Relaxed structures from a DFT study of the aqueous cleavage of the Si-O bond of Si(NHSiH3)2(OH)-OSiH3 (a cluster model of silicon oxynitride) by HF; 3 further explicit waters

They can include metastable forms and fragments. Learned potentials proposed many of the starting structures.

The reactants' complex (1 F, 19 H, 2 N, 5 O and 4 Si atoms, singlet), relaxed in B3LYP-D4 in a continuum of water:
31
pbc="F F F"
O -0.564 -1.83 0.824
Si -0.282 -0.255 0.928
N -1.033 0.475 2.259
Si -0.314 1.528 3.447
N -0.913 0.51 -0.604
Si -1.659 2.163 -0.484
O 1.27 0.193 0.972
Si 2.892 -0.019 0.783
F -0.638 -3.032 -1.336
O -2.473 -1.323 -2.056
O 1.081 0.51 -2.525
O 1.579 -2.148 -2.373
H -0.576 -2.35 -0.062
H -1.987 0.173 2.469
H -1.412 2.044 4.296
H 0.671 0.821 4.304
H 0.384 2.654 2.783
H -0.115 0.557 -1.304
H -0.705 3.018 0.246
H -2.944 2.017 0.222
H -1.848 2.621 -1.875
H 3.17 -1.417 0.379
H 3.373 0.913 -0.263
H 3.554 0.282 2.072
H -1.599 -0.137 -1.08
H -1.841 -2.066 -1.851
H -3.317 -1.588 -1.662
H 1.344 -0.448 -2.488
H 1.885 1.009 -2.315
H 2.276 -2.353 -1.731
H 0.743 -2.522 -1.977

The products' complex (1 F, 19 H, 2 N, 5 O and 4 Si atoms, singlet), relaxed in B3LYP-D4 in a continuum of water:
31
pbc="F F F"
O 0.257 -0.918 1.593
Si -0.116 0.658 1.342
N -0.116 1.136 -0.288
Si 0.832 2.269 -1.192
N -1.624 0.959 2.061
Si -2.907 1.958 1.447
O 2.282 -1.562 -0.037
Si 3.724 -0.744 0.002
F 1.054 1.53 2.054
O -1.824 -2.555 0.699
O 0.925 -1.59 -2.291
O -1.668 -1.104 -1.617
H -1.103 -2.043 1.13
H -0.712 0.533 -0.87
H 1.364 3.299 -0.271
H -0.023 2.91 -2.223
H 1.975 1.628 -1.893
H -1.824 0.481 2.941
H -3.939 2.052 2.507
H -3.527 1.389 0.223
H -2.417 3.317 1.11
H 3.513 0.679 0.367
H 4.57 -1.386 1.034
H 4.386 -0.813 -1.324
H 0.983 -2.446 -2.742
H -1.852 -1.666 -0.823
H -2.609 -2.389 1.244
H 1.769 -1.583 -0.904
H 1.041 -1.249 1.077
H -2.374 -1.296 -2.251
H -0.039 -1.455 -2.103

An intermediate (1 F, 19 H, 2 N, 5 O and 4 Si atoms, singlet), relaxed in B3LYP-D4 in a continuum of water:
31
pbc="F F F"
O -1.248 1.308 -1.292
Si 0.233 0.94 -0.58
N -0.82 0.357 1.007
Si 0.082 0.32 2.567
N 0.957 -0.611 -0.722
Si 2.146 -1.088 -1.88
O 0.877 2.106 0.422
Si 2.098 3.203 0.322
F 1.104 1.522 -1.948
O 0.163 -2.91 1.153
O -2.427 -2.228 0.515
O -3.039 -0.755 -1.682
H 0.693 -1.354 -0.069
H -1.297 -0.543 0.831
H 1.475 -0.091 2.32
H -0.594 -0.667 3.441
H -0.002 1.663 3.171
H -0.781 -2.77 0.915
H 2.488 -2.505 -1.583
H 3.399 -0.293 -1.803
H 1.665 -1.024 -3.285
H 1.782 4.273 -0.656
H 2.249 3.809 1.667
H 3.374 2.551 -0.062
H -3.141 -2.154 1.165
H -1.161 1.714 -2.168
H -2.732 -1.73 -0.287
H 0.425 -3.712 0.677
H -1.587 1.034 1.094
H -3.936 -0.389 -1.693
H -2.444 0.022 -1.553

An intermediate (1 F, 19 H, 2 N, 5 O and 4 Si atoms, singlet), relaxed in B3LYP-D4 in a continuum of water:
31
pbc="F F F"
O 0.857 1.209 0.801
Si -0.584 0.333 0.568
N -0.916 -0.232 -1.092
Si -0.833 -1.937 -1.483
N -1.723 0.101 1.849
Si -1.807 -1.258 2.905
O 0.228 -1.167 0.931
Si 1.675 -1.721 1.424
F -1.388 1.877 0.148
O -0.534 3.3 -1.988
O 2.782 1.132 -1.135
O 0.718 1.145 -2.657
H 0.726 2.169 0.772
H -1.735 0.223 -1.504
H -1.579 -2.823 -0.56
H 0.57 -2.398 -1.594
H -1.455 -2.076 -2.829
H -2.439 0.815 1.97
H -2.936 -1.004 3.843
H -2.084 -2.547 2.22
H -0.586 -1.454 3.731
H 1.558 -3.181 1.674
H 2.132 -1.068 2.68
H 2.727 -1.511 0.393
H -0.893 2.903 -1.16
H 0.312 2.07 -2.502
H 0.019 4.043 -1.701
H 2.2 1.097 -0.333
H 3.267 0.291 -1.137
H 1.621 1.14 -2.168
H 0.103 0.529 -2.066

An intermediate (1 F, 19 H, 2 N, 5 O and 4 Si atoms, singlet), relaxed in B3LYP-D4 in a continuum of water:
31
pbc="F F F"
O -0.851 -2.295 -1.47
Si -0.254 -0.763 -1.171
N 1.408 -0.543 -0.779
Si 2.64 0.072 -1.823
N -1.413 0.522 -0.941
Si -2.683 0.652 0.239
O -0.579 -1.285 0.708
Si -1.052 -2.826 1.224
F 0 -0.381 -2.81
O 1.95 2.068 1.499
O 0.246 2.865 -0.462
O 0.496 0.078 2.535
H -0.892 -2.553 -2.402
H 1.709 -0.736 0.173
H 3.882 0.182 -1.013
H 2.323 1.419 -2.367
H 2.928 -0.815 -2.981
H -1.663 0.959 -1.83
H -2.162 1.044 1.57
H -3.474 -0.594 0.406
H -3.598 1.72 -0.239
H -2.407 -3.139 0.738
H -1.064 -2.718 2.702
H -0.067 -3.847 0.815
H 2.073 2.81 2.11
H 1.367 2.417 0.775
H -0.141 -0.689 1.446
H 0.724 3 -1.295
H -0.293 2.051 -0.614
H -0.194 0.49 3.078
H 1.041 0.837 2.177
